Relaxed surfaces of MoTa4S10 (Cmcm)

Miller indices refer to the conventional cell with roughly a = 3.3 Å, b = 28.6 Å, c = 12.1 Å. A slab's termination, or an adsorbate's site, needn't be the most stable one. Unless it was free, the lattice is the bulk crystal's, which may come from another functional.

A (001) slab (2 Mo, 20 S and 8 Ta atoms, net moment 3.6 μB), relaxed in r2SCAN+rVV10:
30
Lattice="3.2999 0 0 -1.6499 14.2899 0 0 0 24.1124" pbc="T T F"
S 1.65 7.573 7.449
S 0 10.477 7.436
S 1.65 1.957 7.457
S 0 4.707 7.453
S 1.65 13.369 7.46
Ta 1.65 0.1 9.011
Mo 0 2.849 9.017
Ta 1.65 5.624 9.008
Ta 0 8.559 8.999
Ta 1.65 11.454 8.999
S 1.65 7.583 10.546
S 1.65 13.359 10.546
S 1.65 1.95 10.565
S 0 4.716 10.562
S 0 10.476 10.552
S 0 12.339 13.547
S 0 0.931 13.566
S 1.65 3.814 13.56
S 0 6.707 13.566
S 1.65 9.574 13.551
Ta 0 2.836 15.113
Ta 1.65 5.731 15.114
Ta 0 8.666 15.105
Mo 1.65 11.441 15.096
Ta 0 14.189 15.102
S 0 0.921 16.652
S 1.65 3.813 16.677
S 0 6.717 16.664
S 1.65 9.583 16.659
S 0 12.333 16.655
